Relaxed structures: MoPd3Rh5

In MoPd3Rh5, every Mo atom was replaced by Cr, Ta or W. Each began in the structure of MoPd3Rh5, and the atoms and the lattice relaxed within its symmetry.

MoPd3Rh5 (Imm2), relaxed in HSE06:
{"group": "Imm2", "cell": {"a": 3.797, "b": 8.169, "c": 8.129}, "sites": [["Mo", "2a", 0, 0, 0.0054], ["Pd", "2a", 0, 0, 0.3326], ["Pd", "4d", 0, 0.3357, 0.3351], ["Rh", "2a", 0, 0, 0.6671], ["Rh", "4d", 0, 0.3285, 0.003], ["Rh", "4d", 0, 0.339, 0.6594]]}

CrPd3Rh5 (Imm2), spin-polarized, relaxed in PBEsol:
{"group": "Imm2", "cell": {"a": 3.765, "b": 8.065, "c": 8.062}, "sites": [["Cr", "2a", 0, 0, 0.0067], ["Pd", "2a", 0, 0, 0.3306], ["Pd", "4d", 0, 0.3367, 0.3358], ["Rh", "2a", 0, 0, 0.6666], ["Rh", "4d", 0, 0.3286, 0.0029], ["Rh", "4d", 0, 0.3387, 0.6594]]}

TaPd3Rh5 (Imm2), relaxed in PBEsol:
{"group": "Imm2", "cell": {"a": 3.831, "b": 8.164, "c": 8.151}, "sites": [["Pd", "2a", 0, 0, 0.3319], ["Pd", "4d", 0, 0.3347, 0.3343], ["Rh", "2a", 0, 0, 0.6634], ["Rh", "4d", 0, 0.3321, 0.0033], ["Rh", "4d", 0, 0.3354, 0.6634], ["Ta", "2a", 0, 0, 0.0027]]}

TaPd3Rh5 (Imm2), relaxed in HSE06:
{"group": "Imm2", "cell": {"a": 3.833, "b": 8.188, "c": 8.173}, "sites": [["Pd", "2a", 0, 0, 0.3319], ["Pd", "4d", 0, 0.335, 0.3347], ["Rh", "2a", 0, 0, 0.6635], ["Rh", "4d", 0, 0.3311, 0.004], ["Rh", "4d", 0, 0.3367, 0.6621], ["Ta", "2a", 0, 0, 0.003]]}

WPd3Rh5 (Imm2), relaxed in PBEsol:
{"group": "Imm2", "cell": {"a": 3.814, "b": 8.137, "c": 8.112}, "sites": [["Pd", "2a", 0, 0, 0.3323], ["Pd", "4d", 0, 0.3356, 0.3348], ["Rh", "2a", 0, 0, 0.6671], ["Rh", "4d", 0, 0.3296, 0.0025], ["Rh", "4d", 0, 0.3377, 0.661], ["W", "2a", 0, 0, 0.004]]}

WPd3Rh5 (Imm2), relaxed in HSE06:
{"group": "Imm2", "cell": {"a": 3.806, "b": 8.172, "c": 8.129}, "sites": [["Pd", "2a", 0, 0, 0.3323], ["Pd", "4d", 0, 0.3359, 0.3354], ["Rh", "2a", 0, 0, 0.6675], ["Rh", "4d", 0, 0.3283, 0.0029], ["Rh", "4d", 0, 0.3391, 0.6595], ["W", "2a", 0, 0, 0.0046]]}
